Relaxed structures from a DFT study of Co(NO) adsorbed on Al/Co-terminated CoAl(110)

They can include metastable forms and reference structures, such as a clean host or a free molecule. Learned potentials proposed many of the starting structures, and made any amorphous part.

A slab (Al32Co33NO, net moment 1.2 μB), relaxed in rev-vdW-DF2 with the first 32 atoms held:
67
Lattice="9.8332 0 0 -3.2777 9.2708 0 0 0 22.5" pbc="T T F"
Al 0 0 6
Co 2.458 0 6
Al 4.917 0 6
Co 7.375 0 6
Co -0.819 2.318 6
Al 1.639 2.318 6
Co 4.097 2.318 6
Al 6.555 2.318 6
Al -1.639 4.635 6
Co 0.819 4.635 6
Al 3.278 4.635 6
Co 5.736 4.635 6
Co -2.458 6.953 6
Al 0 6.953 6
Co 2.458 6.953 6
Al 4.917 6.953 6
Co 0.819 1.159 8.007
Al 3.278 1.159 8.007
Co 5.736 1.159 8.007
Al 8.194 1.159 8.007
Al 0 3.477 8.007
Co 2.458 3.477 8.007
Al 4.917 3.477 8.007
Co 7.375 3.477 8.007
Co -0.819 5.794 8.007
Al 1.639 5.794 8.007
Co 4.097 5.794 8.007
Al 6.555 5.794 8.007
Al -1.639 8.112 8.007
Co 0.819 8.112 8.007
Al 3.278 8.112 8.007
Co 5.736 8.112 8.007
Al -0.001 0.001 10.012
Co 7.361 0.008 10.016
Co -0.82 2.322 9.996
Al 1.64 2.317 10.018
Co 4.109 2.307 10.016
Al 6.564 2.33 10.002
Al -1.636 4.639 10.021
Co 0.821 4.635 9.998
Al 3.28 4.635 10.012
Co 5.74 4.637 9.996
Al -0.011 6.938 9.983
Co -2.459 6.955 9.998
Co 2.452 6.958 10.012
Al 4.916 6.955 10.018
Co -0.813 9.266 10.012
Al 1.636 9.267 10.027
Co 0.804 1.164 11.935
Co 2.46 3.484 11.934
Co 7.374 3.475 11.936
Co -0.798 5.824 11.935
Co 4.107 5.782 11.935
Co 5.742 8.116 11.934
Co 5.745 1.171 11.977
Co 0.784 8.062 11.959
Al 8.207 1.157 12.138
Al 0 3.489 12.14
Al 4.91 3.487 12.138
Al 6.567 5.799 12.14
Al 3.233 1.173 12.173
Al 1.657 5.784 12.167
Al -1.655 8.126 12.167
Al 3.306 8.075 12.174
Co 1.6 9.217 13.691
N 5.154 0.336 15.256
O 5.346 0.608 16.376

A slab (Al32Co33NO, net moment 1.2 μB), relaxed in rev-vdW-DF2 with the first 32 atoms held:
67
Lattice="9.8332 0 0 -3.2777 9.2708 0 0 0 22.5" pbc="T T F"
Al 0 0 6
Co 2.458 0 6
Al 4.917 0 6
Co 7.375 0 6
Co -0.819 2.318 6
Al 1.639 2.318 6
Co 4.097 2.318 6
Al 6.555 2.318 6
Al -1.639 4.635 6
Co 0.819 4.635 6
Al 3.278 4.635 6
Co 5.736 4.635 6
Co -2.458 6.953 6
Al 0 6.953 6
Co 2.458 6.953 6
Al 4.917 6.953 6
Co 0.819 1.159 8.007
Al 3.278 1.159 8.007
Co 5.736 1.159 8.007
Al 8.194 1.159 8.007
Al 0 3.477 8.007
Co 2.458 3.477 8.007
Al 4.917 3.477 8.007
Co 7.375 3.477 8.007
Co -0.819 5.794 8.007
Al 1.639 5.794 8.007
Co 4.097 5.794 8.007
Al 6.555 5.794 8.007
Al -1.639 8.112 8.007
Co 0.819 8.112 8.007
Al 3.278 8.112 8.007
Co 5.736 8.112 8.007
Co 2.456 0.001 9.998
Co 7.371 -0.001 9.996
Al 9.831 0.001 10.012
Al 1.637 2.318 10.018
Co 4.097 2.314 9.996
Al 6.547 2.305 10.002
Co 9.002 2.328 10.016
Al -1.636 4.639 10.027
Co 0.813 4.64 10.012
Al 3.279 4.634 10.012
Co 5.75 4.628 10.016
Co -2.452 6.948 10.012
Al 0.011 6.969 9.983
Co 2.459 6.952 9.998
Al 4.917 6.952 10.018
Al 1.636 9.267 10.022
Co 0.818 1.152 11.934
Co 5.737 1.161 11.936
Co 2.473 3.472 11.935
Co 4.09 5.791 11.934
Co 0.799 8.083 11.935
Co 5.726 8.125 11.935
Co 7.366 3.464 11.977
Co -0.784 5.844 11.959
Al 3.278 1.147 12.14
Al 8.201 1.148 12.138
Al 4.904 3.479 12.138
Al 3.266 8.108 12.14
Al 0.044 3.462 12.174
Al 1.655 5.781 12.166
Al 6.526 5.832 12.173
Al -1.657 8.123 12.166
Co -1.604 4.693 13.69
N 7.956 4.335 15.263
O 7.765 4.094 16.391

A slab (Al32Co33NO, net moment 0.6 μB), relaxed in rev-vdW-DF2 with the first 32 atoms held:
67
Lattice="9.8332 0 0 -3.2777 9.2708 0 0 0 22.5" pbc="T T F"
Al 0 0 6
Co 2.458 0 6
Al 4.917 0 6
Co 7.375 0 6
Co -0.819 2.318 6
Al 1.639 2.318 6
Co 4.097 2.318 6
Al 6.555 2.318 6
Al -1.639 4.635 6
Co 0.819 4.635 6
Al 3.278 4.635 6
Co 5.736 4.635 6
Co -2.458 6.953 6
Al 0 6.953 6
Co 2.458 6.953 6
Al 4.917 6.953 6
Co 0.819 1.159 8.007
Al 3.278 1.159 8.007
Co 5.736 1.159 8.007
Al 8.194 1.159 8.007
Al 0 3.477 8.007
Co 2.458 3.477 8.007
Al 4.917 3.477 8.007
Co 7.375 3.477 8.007
Co -0.819 5.794 8.007
Al 1.639 5.794 8.007
Co 4.097 5.794 8.007
Al 6.555 5.794 8.007
Al -1.639 8.112 8.007
Co 0.819 8.112 8.007
Al 3.278 8.112 8.007
Co 5.736 8.112 8.007
Al 4.938 0.03 9.944
Al 1.637 2.316 10.02
Co 4.091 2.323 9.995
Al 6.55 2.31 10.021
Co 9.007 2.311 9.991
Al 3.27 4.639 10.003
Co 5.732 4.627 9.991
Al 8.182 4.618 10.021
Co 0.794 4.656 10.031
Co -2.43 6.936 10.031
Co 2.45 6.965 10.01
Al 4.915 6.95 10.02
Al -3.271 9.265 10.003
Co -0.806 9.266 10.011
Co 4.104 9.267 9.995
Al 0.001 6.954 10.083
Co 0.797 1.135 11.934
Co 5.703 1.113 11.927
Co 7.354 3.448 11.933
Co 2.458 3.504 11.928
Co 4.083 5.765 11.934
Co 5.762 8.121 11.928
Co 0.947 8.293 11.921
Al 8.166 1.141 12.137
Al 0.023 3.405 12.098
Al 4.91 3.444 12.138
Al 1.662 5.824 12.135
Al 6.482 5.792 12.098
Al -1.618 8.143 12.136
Al 3.235 1.206 12.183
Co -0.939 5.625 12.155
Al 3.337 8.088 12.183
Co 0.15 7.164 13.663
N -0.844 5.752 13.914
O -1.124 5.35 15.02

A slab (Al32Co33NO, net moment 1.2 μB), relaxed in rev-vdW-DF2 with the first 32 atoms held:
67
Lattice="9.8332 0 0 -3.2777 9.2708 0 0 0 22.5" pbc="T T F"
Al 0 0 6
Co 2.458 0 6
Al 4.917 0 6
Co 7.375 0 6
Co -0.819 2.318 6
Al 1.639 2.318 6
Co 4.097 2.318 6
Al 6.555 2.318 6
Al -1.639 4.635 6
Co 0.819 4.635 6
Al 3.278 4.635 6
Co 5.736 4.635 6
Co -2.458 6.953 6
Al 0 6.953 6
Co 2.458 6.953 6
Al 4.917 6.953 6
Co 0.819 1.159 8.007
Al 3.278 1.159 8.007
Co 5.736 1.159 8.007
Al 8.194 1.159 8.007
Al 0 3.477 8.007
Co 2.458 3.477 8.007
Al 4.917 3.477 8.007
Co 7.375 3.477 8.007
Co -0.819 5.794 8.007
Al 1.639 5.794 8.007
Co 4.097 5.794 8.007
Al 6.555 5.794 8.007
Al -1.639 8.112 8.007
Co 0.819 8.112 8.007
Al 3.278 8.112 8.007
Co 5.736 8.112 8.007
Al 0.002 -0.001 10.012
Co 2.462 0.001 9.996
Al 4.919 0.004 10.021
Co 7.377 -0.001 9.998
Al 1.638 2.319 10.018
Co 4.096 2.319 9.998
Al 6.545 2.302 9.983
Co 9.007 2.322 10.012
Co 0.806 4.643 10.016
Al 3.277 4.637 10.012
Co 5.743 4.631 10.012
Al 8.192 4.632 10.027
Co -2.447 6.943 10.016
Al 0.009 6.966 10.002
Co 2.458 6.957 9.996
Al 4.918 6.953 10.018
Co 0.829 1.146 11.935
Co 5.757 1.188 11.935
Co 2.465 3.48 11.934
Co 4.082 5.8 11.935
Co 0.818 8.111 11.936
Co 5.737 8.119 11.934
Co 7.339 3.427 11.959
Co -0.811 5.807 11.977
Al 3.29 1.163 12.14
Al 1.651 5.792 12.138
Al -1.645 8.123 12.138
Al 3.278 8.125 12.14
Al 8.213 1.148 12.167
Al 0.029 3.439 12.173
Al 4.9 3.49 12.167
Al 6.511 5.809 12.173
Co 8.156 4.58 13.691
N -1.406 4.958 15.259
O -1.217 5.218 16.383

A slab (Al32Co33NO), relaxed in rev-vdW-DF2 with the first 32 atoms held:
67
Lattice="9.8332 0 0 -3.2777 9.2708 0 0 0 22.5" pbc="T T F"
Al 0 0 6
Co 2.458 0 6
Al 4.917 0 6
Co 7.375 0 6
Co -0.819 2.318 6
Al 1.639 2.318 6
Co 4.097 2.318 6
Al 6.555 2.318 6
Al -1.639 4.635 6
Co 0.819 4.635 6
Al 3.278 4.635 6
Co 5.736 4.635 6
Co -2.458 6.953 6
Al 0 6.953 6
Co 2.458 6.953 6
Al 4.917 6.953 6
Co 0.819 1.159 8.007
Al 3.278 1.159 8.007
Co 5.736 1.159 8.007
Al 8.194 1.159 8.007
Al 0 3.477 8.007
Co 2.458 3.477 8.007
Al 4.917 3.477 8.007
Co 7.375 3.477 8.007
Co -0.819 5.794 8.007
Al 1.639 5.794 8.007
Co 4.097 5.794 8.007
Al 6.555 5.794 8.007
Al -1.639 8.112 8.007
Co 0.819 8.112 8.007
Al 3.278 8.112 8.007
Co 5.736 8.112 8.007
Co 2.451 0.005 10.023
Al 1.642 2.317 10.007
Co 4.082 2.328 10.019
Al 6.545 2.31 9.981
Co 9.011 2.299 9.975
Co 0.825 4.627 9.99
Al 3.281 4.639 10.028
Co 5.728 4.635 10.003
Al 8.173 4.658 10.021
Al 0.002 6.947 10.023
Co 2.467 6.947 10.001
Co -2.443 6.96 10.019
Al 4.93 6.956 10.008
Al 1.653 9.265 10.021
Co 4.115 9.267 9.995
Al 0.013 0 10.055
Co 5.796 1.185 11.931
Co 7.277 3.411 11.912
Al -0.225 3.477 11.934
Co 4.154 5.811 11.938
Co 0.832 8.085 11.941
Co 2.448 3.383 12.048
Co -0.745 5.809 12.005
Co 5.747 8.077 11.96
Al 3.414 1.084 12.107
Al 8.234 1.12 12.14
Co 0.946 1.27 12.063
Al 1.713 5.825 12.11
Al 6.612 5.768 12.144
Al 3.288 8.134 12.134
Al 4.885 3.473 12.167
Al -1.628 8.127 12.173
N 1.323 2.565 13.351
Co 0.862 4.317 13.7
O 1.441 2.718 14.638
